Relaxed structures from a DFT study of EtNH2 adsorbed on bare NiAl(110)

They can include metastable forms and reference structures, such as a clean host or a free molecule. Learned potentials proposed many of the starting structures, and made any amorphous part.

A slab (Al32C2H7NNi32), relaxed in r2SCAN+rVV10 with the first 32 atoms held:
74
Lattice="11.4299 0 0 -5.7149 8.0822 0 0 0 27" pbc="T T F"
Al 1.429 0 5
Al 4.286 0 5
Al 7.144 0 5
Al 10.001 0 5
Ni 0 2.021 5
Ni 2.857 2.021 5
Ni 5.715 2.021 5
Ni 8.572 2.021 5
Al -1.429 4.041 5
Al 1.429 4.041 5
Al 4.286 4.041 5
Al 7.144 4.041 5
Ni -2.857 6.062 5
Ni 0 6.062 5
Ni 2.857 6.062 5
Ni 5.715 6.062 5
Ni 0 0 7.021
Ni 2.857 0 7.021
Ni 5.715 0 7.021
Ni 8.572 0 7.021
Al -1.429 2.021 7.021
Al 1.429 2.021 7.021
Al 4.286 2.021 7.021
Al 7.144 2.021 7.021
Ni -2.857 4.041 7.021
Ni 0 4.041 7.021
Ni 2.857 4.041 7.021
Ni 5.715 4.041 7.021
Al -4.286 6.062 7.021
Al -1.429 6.062 7.021
Al 1.429 6.062 7.021
Al 4.286 6.062 7.021
Al 4.287 0.001 9.042
Al 10 0.004 9.045
Ni 0.002 2.022 9.007
Ni 2.855 2.02 9.009
Ni 5.718 2.02 9.011
Ni 8.569 2.022 9.01
Al -1.429 4.038 9.041
Al 1.425 4.044 9.032
Al 4.287 4.037 9.043
Al 7.147 4.043 9.032
Ni -2.856 6.061 9.01
Ni -0.002 6.061 9.009
Ni 2.877 6.063 9.048
Ni 5.695 6.062 9.047
Al -4.28 8.079 9.029
Al 1.422 8.079 9.028
Ni 0.021 0.004 10.924
Ni 2.858 0.003 10.947
Ni 5.715 0.002 10.946
Ni 8.549 0.003 10.924
Ni -0.003 4.033 10.946
Ni 2.845 4.037 10.93
Ni 5.727 4.037 10.931
Ni 8.575 4.034 10.945
Al 1.429 2.02 11.136
Al 4.287 2.026 11.131
Al 7.143 2.02 11.14
Al 9.999 2.006 11.137
Al -4.269 6.056 11.113
Al -1.429 6.06 11.131
Al 1.41 6.058 11.112
Al 4.287 6.053 11.324
N 4.276 6.247 13.379
H 5.109 6.79 13.608
H 3.487 6.863 13.579
H 5.059 4.403 13.943
H 3.31 4.483 13.911
C 4.206 5.027 14.22
C 4.193 5.338 15.703
H 3.326 5.946 15.972
H 5.095 5.877 16.002
H 4.147 4.415 16.282

A slab (Al32C2H7NNi32), relaxed in r2SCAN+rVV10 with the first 32 atoms held:
74
Lattice="11.4299 0 0 -5.7149 8.0822 0 0 0 27" pbc="T T F"
Al 1.429 0 5
Al 4.286 0 5
Al 7.144 0 5
Al 10.001 0 5
Ni 0 2.021 5
Ni 2.857 2.021 5
Ni 5.715 2.021 5
Ni 8.572 2.021 5
Al -1.429 4.041 5
Al 1.429 4.041 5
Al 4.286 4.041 5
Al 7.144 4.041 5
Ni -2.857 6.062 5
Ni 0 6.062 5
Ni 2.857 6.062 5
Ni 5.715 6.062 5
Ni 0 0 7.021
Ni 2.857 0 7.021
Ni 5.715 0 7.021
Ni 8.572 0 7.021
Al -1.429 2.021 7.021
Al 1.429 2.021 7.021
Al 4.286 2.021 7.021
Al 7.144 2.021 7.021
Ni -2.857 4.041 7.021
Ni 0 4.041 7.021
Ni 2.857 4.041 7.021
Ni 5.715 4.041 7.021
Al -4.286 6.062 7.021
Al -1.429 6.062 7.021
Al 1.429 6.062 7.021
Al 4.286 6.062 7.021
Al 4.287 0.001 9.042
Al 10.001 0.004 9.045
Ni 0.003 2.022 9.008
Ni 2.856 2.02 9.009
Ni 5.717 2.019 9.011
Ni 8.569 2.023 9.007
Al -1.43 4.039 9.04
Al 1.427 4.045 9.035
Al 4.287 4.037 9.043
Al 7.146 4.043 9.034
Ni -2.856 6.061 9.008
Ni -0.002 6.06 9.008
Ni 2.88 6.063 9.049
Ni 5.694 6.062 9.047
Al -4.281 8.079 9.029
Al 1.423 8.079 9.027
Ni 0.02 0.003 10.925
Ni 2.857 0.003 10.947
Ni 5.716 0.002 10.946
Ni 8.55 0.002 10.921
Ni -0.005 4.033 10.945
Ni 2.854 4.039 10.935
Ni 5.722 4.039 10.936
Ni 8.574 4.035 10.944
Al 1.429 2.021 11.136
Al 4.286 2.024 11.132
Al 7.146 2.018 11.134
Al 9.998 2.006 11.137
Al -4.268 6.059 11.111
Al -1.429 6.06 11.131
Al 1.41 6.057 11.108
Al 4.293 6.052 11.346
N 4.207 6.318 13.402
H 3.444 6.992 13.479
H 5.72 4.071 13.668
H 5.046 6.83 13.676
H 3.261 4.505 13.824
C 3.979 5.165 14.32
C 5.275 4.439 14.597
H 6.001 5.094 15.086
H 5.095 3.584 15.249
H 3.526 5.525 15.247

A slab (Al32C2H7NNi32), relaxed in r2SCAN+rVV10 with the first 32 atoms held:
74
Lattice="11.4299 0 0 -5.7149 8.0822 0 0 0 27" pbc="T T F"
Al 1.429 0 5
Al 4.286 0 5
Al 7.144 0 5
Al 10.001 0 5
Ni 0 2.021 5
Ni 2.857 2.021 5
Ni 5.715 2.021 5
Ni 8.572 2.021 5
Al -1.429 4.041 5
Al 1.429 4.041 5
Al 4.286 4.041 5
Al 7.144 4.041 5
Ni -2.857 6.062 5
Ni 0 6.062 5
Ni 2.857 6.062 5
Ni 5.715 6.062 5
Ni 0 0 7.021
Ni 2.857 0 7.021
Ni 5.715 0 7.021
Ni 8.572 0 7.021
Al -1.429 2.021 7.021
Al 1.429 2.021 7.021
Al 4.286 2.021 7.021
Al 7.144 2.021 7.021
Ni -2.857 4.041 7.021
Ni 0 4.041 7.021
Ni 2.857 4.041 7.021
Ni 5.715 4.041 7.021
Al -4.286 6.062 7.021
Al -1.429 6.062 7.021
Al 1.429 6.062 7.021
Al 4.286 6.062 7.021
Al 1.434 0.002 9.03
Al 7.139 0.005 9.031
Ni -0.019 2.021 9.043
Ni 2.86 2.022 9.007
Ni 5.711 2.022 9.008
Al -1.428 4.047 9.044
Al 1.433 4.04 9.031
Al 4.287 4.044 9.041
Al 7.14 4.039 9.03
Ni -2.86 6.064 9.01
Ni 0.003 6.065 9.009
Ni 2.856 6.061 9.008
Ni 5.718 6.061 9.012
Al -1.429 8.081 9.041
Al 4.287 8.078 9.044
Ni 8.596 2.021 9.051
Ni 8.558 -0.001 10.928
Ni 0.014 4.045 10.929
Ni 2.86 4.048 10.945
Ni 5.713 4.048 10.945
Ni 8.557 4.044 10.927
Ni -5.699 8.08 10.928
Ni -2.855 8.079 10.944
Ni -0.003 8.078 10.946
Al 1.448 2.02 11.103
Al 4.285 2.022 11.132
Al 7.123 2.023 11.105
Al -4.284 6.062 11.141
Al -1.431 6.051 11.138
Al 1.43 6.064 11.136
Al 4.287 6.074 11.14
Al -1.413 2.021 11.332
N 9.853 2.015 13.394
H 9.341 1.162 13.622
H 9.223 2.792 13.6
H 0.159 3.026 13.936
H 0.283 1.272 13.963
C -0.36 2.112 14.237
C -0.674 2.111 15.719
H 10.233 1.197 16.009
H -1.298 2.964 15.992
H 0.247 2.168 16.301

A slab (Al32C2H7NNi32), relaxed in r2SCAN+rVV10 with the first 32 atoms held:
74
Lattice="11.4299 0 0 -5.7149 8.0822 0 0 0 27" pbc="T T F"
Al 1.429 0 5
Al 4.286 0 5
Al 7.144 0 5
Al 10.001 0 5
Ni 0 2.021 5
Ni 2.857 2.021 5
Ni 5.715 2.021 5
Ni 8.572 2.021 5
Al -1.429 4.041 5
Al 1.429 4.041 5
Al 4.286 4.041 5
Al 7.144 4.041 5
Ni -2.857 6.062 5
Ni 0 6.062 5
Ni 2.857 6.062 5
Ni 5.715 6.062 5
Ni 0 0 7.021
Ni 2.857 0 7.021
Ni 5.715 0 7.021
Ni 8.572 0 7.021
Al -1.429 2.021 7.021
Al 1.429 2.021 7.021
Al 4.286 2.021 7.021
Al 7.144 2.021 7.021
Ni -2.857 4.041 7.021
Ni 0 4.041 7.021
Ni 2.857 4.041 7.021
Ni 5.715 4.041 7.021
Al -4.286 6.062 7.021
Al -1.429 6.062 7.021
Al 1.429 6.062 7.021
Al 4.286 6.062 7.021
Al 4.287 0.002 9.041
Al 9.999 0.005 9.043
Ni 0.002 2.023 9.005
Ni 2.856 2.019 9.009
Ni 5.718 2.019 9.01
Ni 8.569 2.023 9.012
Al -1.429 4.04 9.041
Al 1.426 4.044 9.034
Al 4.286 4.037 9.044
Al 7.147 4.044 9.032
Ni -2.853 6.062 9.008
Ni -0.001 6.062 9.007
Ni 2.877 6.062 9.042
Al -4.281 8.079 9.03
Al 1.425 8.081 9.031
Ni 5.69 6.063 9.051
Ni 0.014 0.001 10.923
Ni 2.86 0.006 10.946
Ni 5.714 0.005 10.944
Ni 8.56 0.001 10.93
Ni -0.001 4.036 10.945
Ni 2.848 4.041 10.936
Ni 5.725 4.041 10.931
Ni 8.575 4.036 10.945
Al 1.426 2.018 11.131
Al 4.29 2.029 11.135
Al 7.143 2.022 11.14
Al 10.002 2.01 11.137
Al -4.265 6.06 11.103
Al -1.426 6.062 11.132
Al 1.412 6.065 11.105
Al 4.271 6.055 11.354
N 4.492 6.193 13.42
H 5.012 7.068 13.498
H 2.54 4.314 13.678
H 5.138 5.452 13.695
H 2.554 6.83 13.87
C 3.324 6.214 14.344
C 2.824 4.811 14.609
H 3.591 4.205 15.099
H 1.947 4.843 15.257
H 3.613 6.705 15.277

A slab (Al32C2H7NNi32), relaxed in r2SCAN+rVV10 with the first 32 atoms held:
74
Lattice="11.4299 0 0 -5.7149 8.0822 0 0 0 27" pbc="T T F"
Al 1.429 0 5
Al 4.286 0 5
Al 7.144 0 5
Al 10.001 0 5
Ni 0 2.021 5
Ni 2.857 2.021 5
Ni 5.715 2.021 5
Ni 8.572 2.021 5
Al -1.429 4.041 5
Al 1.429 4.041 5
Al 4.286 4.041 5
Al 7.144 4.041 5
Ni -2.857 6.062 5
Ni 0 6.062 5
Ni 2.857 6.062 5
Ni 5.715 6.062 5
Ni 0 0 7.021
Ni 2.857 0 7.021
Ni 5.715 0 7.021
Ni 8.572 0 7.021
Al -1.429 2.021 7.021
Al 1.429 2.021 7.021
Al 4.286 2.021 7.021
Al 7.144 2.021 7.021
Ni -2.857 4.041 7.021
Ni 0 4.041 7.021
Ni 2.857 4.041 7.021
Ni 5.715 4.041 7.021
Al -4.286 6.062 7.021
Al -1.429 6.062 7.021
Al 1.429 6.062 7.021
Al 4.286 6.062 7.021
Al 1.429 0.001 9.035
Al 4.289 0.003 9.034
Al 7.139 -0.001 9.036
Al 10.003 0 9.036
Ni -0.005 2.029 9.001
Ni 2.857 2.027 9.033
Ni 5.723 2.03 9.002
Ni 8.571 2.013 9.018
Al -1.436 4.04 9.035
Al 7.151 4.041 9.034
Ni -2.855 6.067 9.016
Ni -0.011 6.054 9.001
Ni 2.857 6.058 9.033
Ni 5.722 6.054 8.999
Al 1.456 4.043 9.094
Al 4.258 4.042 9.096
Ni 2.859 0.011 10.948
Ni 5.709 0.004 10.947
Ni -0.041 4.037 10.943
Ni 5.76 4.044 10.944
Ni -5.713 8.081 10.946
Ni 8.571 4.04 10.953
Ni 2.86 8.067 10.951
Al 1.396 1.995 11.082
Al 4.321 2.002 11.078
Al 7.147 2.01 11.146
Al 9.995 2.012 11.142
Al -4.276 6.07 11.141
Al -1.431 6.069 11.149
Al 1.384 6.089 11.072
Al 4.325 6.082 11.078
Ni 2.857 4.039 11.212
N 2.756 4.131 13.297
H 1.8 3.863 13.522
H 2.821 5.116 13.547
H 4.71 3.652 13.831
H 3.577 2.311 13.899
C 3.701 3.37 14.143
C 3.49 3.612 15.626
H 2.485 3.317 15.936
H 3.63 4.667 15.875
H 4.207 3.033 16.21

A slab (Al32C2H7NNi32), relaxed in rev-vdW-DF2 with the first 32 atoms held:
74
Lattice="11.5225 0 0 -5.7612 8.1476 0 0 0 27.2187" pbc="T T F"
Al 1.441 0 5.04
Al 4.321 0 5.04
Al 7.202 0 5.04
Al 10.082 0 5.04
Ni 0 2.037 5.04
Ni 2.88 2.037 5.04
Ni 5.761 2.037 5.04
Ni 8.641 2.037 5.04
Al -1.441 4.074 5.04
Al 1.441 4.074 5.04
Al 4.321 4.074 5.04
Al 7.202 4.074 5.04
Ni -2.88 6.111 5.04
Ni 0 6.111 5.04
Ni 2.88 6.111 5.04
Ni 5.761 6.111 5.04
Ni 0 0 7.078
Ni 2.88 0 7.078
Ni 5.761 0 7.078
Ni 8.641 0 7.078
Al -1.441 2.037 7.078
Al 1.441 2.037 7.078
Al 4.321 2.037 7.078
Al 7.202 2.037 7.078
Ni -2.88 4.074 7.078
Ni 0 4.074 7.078
Ni 2.88 4.074 7.078
Ni 5.761 4.074 7.078
Al -4.321 6.111 7.078
Al -1.441 6.111 7.078
Al 1.441 6.111 7.078
Al 4.321 6.111 7.078
Al 4.322 0.003 9.118
Al 7.193 -0.001 9.104
Al 10.081 0.004 9.121
Ni 0.002 2.039 9.076
Ni 2.879 2.039 9.078
Ni 5.763 2.039 9.081
Ni 8.639 2.039 9.079
Al -1.441 4.072 9.117
Al 1.435 4.078 9.108
Al 4.321 4.073 9.118
Al 7.206 4.077 9.107
Ni -2.878 6.111 9.079
Ni -0.002 6.111 9.079
Ni 2.897 6.113 9.115
Ni 5.744 6.114 9.115
Al -4.313 8.146 9.104
Ni 0.023 0.009 11.015
Ni 2.882 0.005 11.041
Ni 5.76 0.004 11.04
Ni 8.617 0.008 11.015
Ni -2.877 4.069 11.039
Ni -0.005 4.068 11.04
Ni 2.87 4.071 11.022
Ni 5.772 4.071 11.022
Al 1.441 2.039 11.236
Al 4.322 2.045 11.233
Al 7.201 2.039 11.238
Al 10.08 2.024 11.237
Al -4.305 6.107 11.212
Al -1.44 6.111 11.232
Al 1.424 6.109 11.212
Al 4.32 6.103 11.411
N 4.321 6.328 13.48
H 3.509 6.932 13.677
H 5.149 6.908 13.682
H 3.408 4.541 14.062
H 5.172 4.508 14.057
C 4.302 5.119 14.345
C 4.313 5.452 15.828
H 3.433 6.049 16.111
H 5.216 6.018 16.103
H 4.3 4.529 16.426

A slab (Al32C2H7NNi32), relaxed in vdW-DF2 with the first 32 atoms held:
74
Lattice="11.7522 0 0 -5.8761 8.3101 0 0 0 27.7614" pbc="T T F"
Al 1.469 0 5.141
Al 4.407 0 5.141
Al 7.346 0 5.141
Al 10.283 0 5.141
Ni 0 2.078 5.141
Ni 2.938 2.078 5.141
Ni 5.876 2.078 5.141
Ni 8.814 2.078 5.141
Al -1.469 4.155 5.141
Al 1.469 4.155 5.141
Al 4.407 4.155 5.141
Al 7.346 4.155 5.141
Ni -2.938 6.233 5.141
Ni 0 6.233 5.141
Ni 2.938 6.233 5.141
Ni 5.876 6.233 5.141
Ni 0 0 7.219
Ni 2.938 0 7.219
Ni 5.876 0 7.219
Ni 8.814 0 7.219
Al -1.469 2.078 7.219
Al 1.469 2.078 7.219
Al 4.407 2.078 7.219
Al 7.346 2.078 7.219
Ni -2.938 4.155 7.219
Ni 0 4.155 7.219
Ni 2.938 4.155 7.219
Ni 5.876 4.155 7.219
Al -4.407 6.233 7.219
Al -1.469 6.233 7.219
Al 1.469 6.233 7.219
Al 4.407 6.233 7.219
Ni 0.001 2.078 9.247
Ni 2.937 2.079 9.249
Ni 8.812 2.079 9.25
Al 4.408 0.001 9.311
Al 10.282 0.002 9.31
Ni 5.877 2.079 9.252
Al -1.47 4.154 9.311
Al 1.465 4.158 9.303
Al 4.408 4.154 9.307
Al 7.349 4.157 9.303
Ni -2.938 6.232 9.252
Ni 0 6.232 9.251
Ni 2.952 6.233 9.276
Ni 5.862 6.235 9.275
Al -4.401 8.308 9.301
Al 1.463 8.309 9.299
Ni 0.008 0.003 11.256
Ni 2.94 0.003 11.281
Ni 5.875 0.002 11.28
Ni 8.803 0.003 11.256
Ni -0.003 4.148 11.28
Ni 8.816 4.15 11.278
Ni 2.938 4.154 11.261
Ni 5.875 4.155 11.262
Al -4.397 6.229 11.441
Al 1.458 6.231 11.44
Al 1.469 2.078 11.463
Al 4.408 2.081 11.465
Al 7.344 2.078 11.465
Al 10.282 2.067 11.47
Al -1.469 6.231 11.465
Al 4.407 6.221 11.696
N 4.4 6.431 13.822
H 3.599 7.036 14.025
H 5.228 6.992 14.043
H 3.47 4.642 14.414
H 5.227 4.602 14.443
C 4.357 5.207 14.705
C 4.339 5.547 16.2
H 3.461 6.144 16.458
H 5.232 6.107 16.489
H 4.309 4.63 16.791
